Relaxed surfaces of NiTi11O24 (Immm)

Miller indices refer to the conventional cell with roughly a = 6.5 Å, b = 6.5 Å, c = 17.8 Å. A slab's termination, or an adsorbate's site, needn't be the most stable one. Unless it was free, the lattice is the bulk crystal's, which may come from another functional.

A (100) slab with CH3 added as an adsorbate (CH3Ni3O72Ti33, net moment 1 μB), relaxed in r2SCAN+U with the first 36 atoms held:
112
Lattice="6.4741 0 0 0 17.7442 0 0 0 23.7733" pbc="T T F"
O 6.469 2.991 6.129
O 6.469 14.752 6.128
O 6.469 5.936 6.169
O 6.469 8.872 6.155
O 6.47 11.807 6.169
O 6.468 0 6.304
Ti 6.469 1.597 7.213
Ti 6.469 16.145 7.213
O 2.02 1.478 7.27
O 4.442 1.477 7.269
O 2.021 4.434 7.258
O 4.439 4.434 7.253
Ti 6.468 4.499 7.271
O 2.026 7.399 7.255
O 4.436 7.399 7.254
Ti 6.469 7.426 7.254
O 2.026 10.344 7.254
O 4.436 10.344 7.252
Ti 6.469 10.318 7.253
Ti 6.468 13.245 7.271
O 2.022 13.309 7.257
O 4.44 13.309 7.253
O 2.021 16.265 7.269
O 4.443 16.266 7.269
Ni 3.231 8.872 7.376
Ti 3.233 0 7.54
Ti 3.233 11.77 7.55
Ti 3.23 2.984 7.558
Ti 3.233 5.973 7.551
Ti 3.23 14.76 7.557
O 6.467 2.936 8.698
O 6.466 5.892 8.7
O 6.47 8.872 8.703
O 6.466 11.852 8.7
O 6.468 14.807 8.697
O 6.471 0 8.876
O 3.234 0.006 9.38
O 3.232 2.921 9.395
O 3.233 5.9 9.381
O 3.233 8.871 9.396
O 3.233 11.839 9.384
O 3.232 14.821 9.397
Ti 0.025 2.922 10.596
Ti 6.463 8.883 10.582
O 1.278 1.404 10.69
O 5.187 1.403 10.693
Ti 3.254 1.464 10.689
O 1.304 4.39 10.65
O 5.159 4.388 10.651
Ti 3.259 4.476 10.656
Ti 0.009 5.926 10.653
O 1.281 7.372 10.653
O 5.185 7.372 10.653
Ti 3.236 7.49 10.65
Ti 3.232 10.257 10.657
O 1.281 10.364 10.651
O 5.183 10.364 10.653
Ti 0.003 11.831 10.672
Ti 3.245 13.263 10.66
O 1.306 13.351 10.655
O 5.157 13.351 10.656
Ti 0.008 14.823 10.652
Ti 3.241 16.274 10.684
O 1.282 16.359 10.689
O 5.183 16.36 10.69
Ni 6.471 0.007 10.756
O 3.231 2.939 11.944
O 3.235 5.903 11.924
O 3.232 8.868 11.914
O 3.232 11.834 11.933
O 3.233 14.808 11.941
O 3.234 0.005 11.967
O 6.473 0.013 12.604
O 0 2.965 12.608
O 6.463 5.892 12.624
O 0.001 8.872 12.611
O 6.471 11.839 12.607
O 6.469 14.8 12.593
Ti 3.247 5.972 13.749
Ti 3.235 2.977 13.788
Ti 3.233 11.77 13.765
Ti 3.234 14.759 13.786
Ti 3.233 17.738 13.81
Ti 0.001 4.35 13.923
Ti 0.006 7.513 13.91
Ni 3.233 8.87 13.928
Ti 6.471 16.224 14.029
O 2.031 1.487 14.099
O 4.437 1.486 14.098
Ti 6.471 1.473 14.056
O 2.024 4.442 14.086
O 4.449 4.437 14.072
O 2.028 7.385 14.054
O 4.446 7.393 14.05
O 2.029 10.347 14.071
O 4.438 10.348 14.071
Ti 6.47 10.355 14.064
O 2.025 13.308 14.069
O 4.442 13.308 14.07
Ti 6.471 13.297 14.05
O 2.031 16.262 14.089
O 4.437 16.263 14.089
O 6.469 2.983 15.127
O 6.473 8.844 15.131
O 6.471 11.821 15.144
O 6.471 14.782 15.132
O 6.471 17.737 15.096
O 0.004 5.93 15.184
C 0.239 5.913 16.576
H 1.317 5.895 16.774
H 6.269 5.017 17.014
H 6.287 6.807 17.034

A (100) slab with CH3 added as an adsorbate (CH3Ni3O72Ti33, net moment 1 μB), relaxed in r2SCAN+U with the first 36 atoms held:
112
Lattice="6.4741 0 0 0 17.7442 0 0 0 23.7733" pbc="T T F"
O 6.469 2.991 6.129
O 6.469 14.752 6.128
O 6.469 5.936 6.169
O 6.469 8.872 6.155
O 6.47 11.807 6.169
O 6.468 0 6.304
Ti 6.469 1.597 7.213
Ti 6.469 16.145 7.213
O 2.02 1.478 7.27
O 4.442 1.477 7.269
O 2.021 4.434 7.258
O 4.439 4.434 7.253
Ti 6.468 4.499 7.271
O 2.026 7.399 7.255
O 4.436 7.399 7.254
Ti 6.469 7.426 7.254
O 2.026 10.344 7.254
O 4.436 10.344 7.252
Ti 6.469 10.318 7.253
Ti 6.468 13.245 7.271
O 2.022 13.309 7.257
O 4.44 13.309 7.253
O 2.021 16.265 7.269
O 4.443 16.266 7.269
Ni 3.231 8.872 7.376
Ti 3.233 0 7.54
Ti 3.233 11.77 7.55
Ti 3.23 2.984 7.558
Ti 3.233 5.973 7.551
Ti 3.23 14.76 7.557
O 6.467 2.936 8.698
O 6.466 5.892 8.7
O 6.47 8.872 8.703
O 6.466 11.852 8.7
O 6.468 14.807 8.697
O 6.471 0 8.876
O 3.233 0 9.375
O 3.234 2.922 9.394
O 3.234 5.901 9.385
O 3.235 8.872 9.399
O 3.233 11.842 9.384
O 3.233 14.821 9.394
Ti 0.018 2.932 10.6
O 1.307 4.383 10.647
Ti 6.465 8.872 10.62
O 1.306 13.361 10.647
O 5.158 13.362 10.65
Ti 0.003 14.811 10.601
Ni 6.471 -0.001 10.748
O 1.281 1.393 10.681
O 5.186 1.391 10.682
Ti 3.248 1.47 10.678
O 5.159 4.381 10.65
Ti 3.253 4.482 10.663
Ti 0.008 5.924 10.665
O 1.284 7.371 10.657
O 5.185 7.37 10.659
Ti 3.237 7.489 10.656
Ti 3.232 10.254 10.656
O 1.283 10.373 10.657
O 5.184 10.373 10.659
Ti 0 11.819 10.664
Ti 3.24 13.261 10.663
Ti 3.236 16.273 10.678
O 1.281 16.351 10.68
O 5.186 16.351 10.68
O 3.23 2.934 11.942
O 3.233 5.901 11.935
O 3.233 8.872 11.915
O 3.232 11.843 11.935
O 3.229 14.809 11.942
O 3.232 -0.001 11.956
O 0.006 -0.001 12.605
O 6.473 2.936 12.594
O 6.47 5.869 12.605
O 6.471 8.871 12.614
O 6.47 11.874 12.605
O 0 14.809 12.594
Ti 3.245 -0.001 13.792
Ti 3.231 2.985 13.785
Ti 3.232 5.977 13.768
Ti 3.232 11.766 13.768
Ti 3.232 14.757 13.786
Ti 6.473 1.605 13.931
Ni 3.232 8.872 13.927
Ti 0 16.139 13.933
Ti 6.469 7.443 14.028
Ti 6.469 10.299 14.028
O 2.029 1.475 14.101
O 4.446 1.479 14.077
O 2.023 4.433 14.077
O 4.441 4.431 14.079
Ti 6.468 4.505 14.066
O 2.029 7.396 14.06
O 4.436 7.396 14.058
O 2.029 10.347 14.059
O 4.436 10.347 14.058
Ti 6.469 13.238 14.065
O 2.023 13.31 14.077
O 4.441 13.312 14.078
O 2.029 16.268 14.103
O 4.446 16.263 14.079
O 6.472 2.942 15.125
O 6.469 5.941 15.139
O 6.469 8.871 15.146
O 6.47 11.801 15.139
O 6.472 14.8 15.123
O 6.467 0.001 15.165
C 0.418 0.003 16.517
H 1.511 0.051 16.58
H 0.005 0.877 17.025
H 0.084 16.831 17.008

A (100) slab with CH3 added as an adsorbate (CH3Ni3O72Ti33, net moment 1 μB), relaxed in r2SCAN+U with the first 36 atoms held:
112
Lattice="6.4741 0 0 0 17.7442 0 0 0 23.7733" pbc="T T F"
O 6.469 2.991 6.129
O 6.469 14.752 6.128
O 6.469 5.936 6.169
O 6.469 8.872 6.155
O 6.47 11.807 6.169
O 6.468 0 6.304
Ti 6.469 1.597 7.213
Ti 6.469 16.145 7.213
O 2.02 1.478 7.27
O 4.442 1.477 7.269
O 2.021 4.434 7.258
O 4.439 4.434 7.253
Ti 6.468 4.499 7.271
O 2.026 7.399 7.255
O 4.436 7.399 7.254
Ti 6.469 7.426 7.254
O 2.026 10.344 7.254
O 4.436 10.344 7.252
Ti 6.469 10.318 7.253
Ti 6.468 13.245 7.271
O 2.022 13.309 7.257
O 4.44 13.309 7.253
O 2.021 16.265 7.269
O 4.443 16.266 7.269
Ni 3.231 8.872 7.376
Ti 3.233 0 7.54
Ti 3.233 11.77 7.55
Ti 3.23 2.984 7.558
Ti 3.233 5.973 7.551
Ti 3.23 14.76 7.557
O 6.467 2.936 8.698
O 6.466 5.892 8.7
O 6.47 8.872 8.703
O 6.466 11.852 8.7
O 6.468 14.807 8.697
O 6.471 0 8.876
O 3.232 2.924 9.396
O 3.233 5.903 9.385
O 3.234 8.872 9.399
O 3.233 11.84 9.382
O 3.232 14.818 9.393
O 3.234 17.742 9.377
Ti 0.019 2.922 10.646
Ti 6.467 8.863 10.629
Ti 0.001 11.813 10.604
O 5.157 13.349 10.647
O 1.306 13.35 10.647
Ti 0 14.81 10.646
O 1.283 1.385 10.675
O 5.183 1.385 10.677
Ti 3.25 1.472 10.68
O 1.306 4.388 10.655
O 5.158 4.387 10.656
Ti 3.255 4.482 10.663
Ti 0.008 5.915 10.654
O 1.283 7.375 10.657
O 5.184 7.374 10.659
Ti 3.238 7.488 10.656
Ti 3.233 10.252 10.657
O 1.282 10.374 10.65
O 5.184 10.375 10.653
Ti 3.239 13.26 10.657
O 1.281 16.348 10.678
Ti 3.236 16.279 10.671
O 5.186 16.35 10.677
Ni 6.472 17.737 10.73
O 3.232 2.933 11.941
O 3.232 5.906 11.934
O 3.233 8.875 11.916
O 3.23 11.841 11.936
O 3.232 14.808 11.931
O 3.231 17.741 11.963
O 6.468 2.926 12.601
O 6.469 5.888 12.603
O 6.471 8.886 12.622
O 0.003 11.864 12.594
O 6.464 14.803 12.608
O 0 17.739 12.578
Ti 3.232 0.006 13.802
Ti 3.232 2.989 13.786
Ti 3.232 5.979 13.767
Ti 3.233 11.767 13.767
Ti 3.25 14.764 13.768
Ni 3.233 8.875 13.933
Ti 0.005 13.188 13.931
Ti 0.005 16.337 13.921
Ti 6.47 1.563 14.045
Ti 6.469 4.484 14.046
Ti 6.469 7.416 14.026
O 2.028 1.481 14.092
O 4.436 1.48 14.092
O 2.023 4.435 14.071
O 4.441 4.435 14.071
O 2.029 7.399 14.063
O 4.436 7.399 14.063
Ti 6.471 10.274 14.053
O 2.029 10.351 14.071
O 4.437 10.352 14.07
O 2.024 13.319 14.081
O 4.452 13.314 14.059
O 2.027 16.257 14.094
O 4.444 16.261 14.076
O 6.469 2.969 15.146
O 6.469 5.934 15.13
O 6.47 11.836 15.115
O 6.469 17.725 15.068
O 6.469 8.863 15.16
O 6.473 14.796 15.194
C 0.421 14.799 16.545
H 1.516 14.793 16.605
H 0.047 13.903 17.044
H 0.049 15.693 17.048

A (100) slab with CH3 added as an adsorbate (CH3Ni3O72Ti33, net moment 1 μB), relaxed in r2SCAN+U with the first 36 atoms held:
112
Lattice="6.4741 0 0 0 17.7442 0 0 0 23.7733" pbc="T T F"
O 6.469 2.991 6.129
O 6.469 14.752 6.128
O 6.469 5.936 6.169
O 6.469 8.872 6.155
O 6.47 11.807 6.169
O 6.468 0 6.304
Ti 6.469 1.597 7.213
Ti 6.469 16.145 7.213
O 2.02 1.478 7.27
O 4.442 1.477 7.269
O 2.021 4.434 7.258
O 4.439 4.434 7.253
Ti 6.468 4.499 7.271
O 2.026 7.399 7.255
O 4.436 7.399 7.254
Ti 6.469 7.426 7.254
O 2.026 10.344 7.254
O 4.436 10.344 7.252
Ti 6.469 10.318 7.253
Ti 6.468 13.245 7.271
O 2.022 13.309 7.257
O 4.44 13.309 7.253
O 2.021 16.265 7.269
O 4.443 16.266 7.269
Ni 3.231 8.872 7.376
Ti 3.233 0 7.54
Ti 3.233 11.77 7.55
Ti 3.23 2.984 7.558
Ti 3.233 5.973 7.551
Ti 3.23 14.76 7.557
O 6.467 2.936 8.698
O 6.466 5.892 8.7
O 6.47 8.872 8.703
O 6.466 11.852 8.7
O 6.468 14.807 8.697
O 6.471 0 8.876
O 3.236 0.005 9.379
O 3.233 2.921 9.395
O 3.235 5.9 9.381
O 3.235 8.871 9.395
O 3.235 11.84 9.384
O 3.233 14.822 9.396
Ti 0.027 2.926 10.597
O 1.304 4.39 10.649
Ti 3.24 7.49 10.649
Ti 6.469 8.886 10.579
O 1.282 10.366 10.65
Ti 0.002 14.825 10.649
O 1.281 1.401 10.69
O 5.189 1.402 10.693
Ti 3.255 1.464 10.688
O 5.159 4.388 10.65
Ti 3.261 4.475 10.655
Ti 0.009 5.928 10.655
O 1.283 7.372 10.653
O 5.186 7.373 10.654
Ti 3.235 10.257 10.655
O 5.185 10.365 10.654
Ti 0.002 11.833 10.671
Ti 3.241 13.264 10.661
O 1.306 13.353 10.655
O 5.158 13.353 10.657
Ti 3.236 16.274 10.683
O 1.283 16.359 10.689
O 5.184 16.359 10.69
Ni 6.472 0.007 10.756
O 3.231 2.939 11.943
O 3.233 5.901 11.925
O 3.232 8.869 11.912
O 3.231 11.835 11.932
O 3.233 14.808 11.94
O 3.234 0.004 11.966
O 6.471 0.011 12.604
O 0.002 2.965 12.605
O 6.46 5.892 12.623
O 0.007 8.871 12.609
O 6.473 11.84 12.608
O 6.47 14.799 12.596
Ti 3.244 5.971 13.749
Ti 3.23 2.975 13.787
Ti 3.233 11.768 13.765
Ti 3.234 14.758 13.786
Ti 3.233 17.738 13.809
Ti 6.473 4.343 13.926
Ti 0.002 7.512 13.905
Ni 3.235 8.87 13.926
O 4.445 7.392 14.047
Ti 6.471 13.292 14.048
Ti 6.471 16.215 14.029
O 2.029 1.484 14.097
O 4.436 1.484 14.095
Ti 6.47 1.463 14.056
O 2.022 4.437 14.08
O 4.448 4.434 14.069
O 2.028 7.387 14.059
O 2.031 10.346 14.074
O 4.439 10.346 14.065
Ti 6.471 10.353 14.065
O 2.025 13.307 14.071
O 4.442 13.306 14.07
O 2.03 16.261 14.089
O 4.436 16.261 14.089
O 6.467 2.976 15.128
O 6.469 8.842 15.13
O 6.471 11.817 15.145
O 6.47 14.779 15.133
O 6.47 17.734 15.098
O 0.008 5.929 15.182
C 0.34 5.93 16.557
H 1.422 5.817 16.685
H 0.032 6.875 17.006
H 6.321 5.095 17.056

A (100) slab with CH3 added as an adsorbate (CH3Ni3O72Ti33, net moment 1 μB), relaxed in r2SCAN+U with the first 36 atoms held:
112
Lattice="6.4741 0 0 0 17.7442 0 0 0 23.7733" pbc="T T F"
O 6.469 2.991 6.129
O 6.469 14.752 6.128
O 6.469 5.936 6.169
O 6.469 8.872 6.155
O 6.47 11.807 6.169
O 6.468 0 6.304
Ti 6.469 1.597 7.213
Ti 6.469 16.145 7.213
O 2.02 1.478 7.27
O 4.442 1.477 7.269
O 2.021 4.434 7.258
O 4.439 4.434 7.253
Ti 6.468 4.499 7.271
O 2.026 7.399 7.255
O 4.436 7.399 7.254
Ti 6.469 7.426 7.254
O 2.026 10.344 7.254
O 4.436 10.344 7.252
Ti 6.469 10.318 7.253
Ti 6.468 13.245 7.271
O 2.022 13.309 7.257
O 4.44 13.309 7.253
O 2.021 16.265 7.269
O 4.443 16.266 7.269
Ni 3.231 8.872 7.376
Ti 3.233 0 7.54
Ti 3.233 11.77 7.55
Ti 3.23 2.984 7.558
Ti 3.233 5.973 7.551
Ti 3.23 14.76 7.557
O 6.467 2.936 8.698
O 6.466 5.892 8.7
O 6.47 8.872 8.703
O 6.466 11.852 8.7
O 6.468 14.807 8.697
O 6.471 0 8.876
O 3.234 0 9.38
O 3.234 2.926 9.397
O 3.233 5.902 9.382
O 3.234 8.872 9.393
O 3.233 11.841 9.381
O 3.233 14.818 9.396
O 1.306 4.4 10.65
Ti 0.007 5.913 10.609
O 1.281 7.375 10.647
O 5.184 7.371 10.649
Ti 3.236 7.488 10.649
Ti 6.465 8.872 10.611
Ti 3.231 10.255 10.649
O 1.281 10.369 10.647
O 5.183 10.372 10.649
Ti 6.473 11.83 10.608
O 1.306 13.344 10.649
O 1.284 1.393 10.691
O 5.185 1.393 10.692
Ti 3.248 1.467 10.683
Ti 0.016 2.92 10.661
O 5.16 4.401 10.654
Ti 3.252 4.478 10.664
Ti 3.239 13.265 10.663
O 5.16 13.343 10.654
Ti 0.002 14.823 10.662
Ti 3.237 16.276 10.683
O 1.283 16.35 10.69
O 5.185 16.35 10.691
Ni 6.472 -0.001 10.751
O 3.233 2.941 11.941
O 3.229 5.909 11.934
O 3.23 8.872 11.908
O 3.229 11.834 11.934
O 3.233 14.802 11.94
O 3.234 -0.001 11.965
O 6.472 -0.001 12.596
O 6.471 2.965 12.603
O 0.006 5.912 12.604
O 6.459 8.872 12.623
O 0.005 11.832 12.604
O 6.471 14.778 12.602
Ti 3.233 0 13.807
Ti 3.235 2.981 13.787
Ti 3.235 5.973 13.764
Ti 3.235 11.771 13.764
Ti 3.235 14.762 13.786
Ti 6.472 7.332 13.899
Ni 3.238 8.872 13.91
Ti 6.472 10.411 13.899
Ti 6.471 1.501 14.028
Ti 6.471 16.243 14.028
O 2.031 1.486 14.087
O 4.437 1.485 14.088
O 2.026 4.439 14.08
O 4.444 4.442 14.075
Ti 6.473 4.429 14.076
O 2.028 7.4 14.072
O 4.446 7.398 14.054
O 2.028 10.343 14.072
O 4.446 10.345 14.053
O 2.026 13.304 14.08
O 4.444 13.302 14.075
Ti 6.473 13.314 14.077
O 2.031 16.257 14.087
O 4.437 16.258 14.087
O 6.471 0 15.076
O 6.471 2.958 15.145
O 6.471 5.961 15.116
O 6.472 11.783 15.116
O 6.471 14.786 15.145
O 0.019 8.872 15.192
C 0.529 8.872 16.51
H 1.625 8.873 16.493
H 0.189 7.976 17.031
H 0.187 9.766 17.032
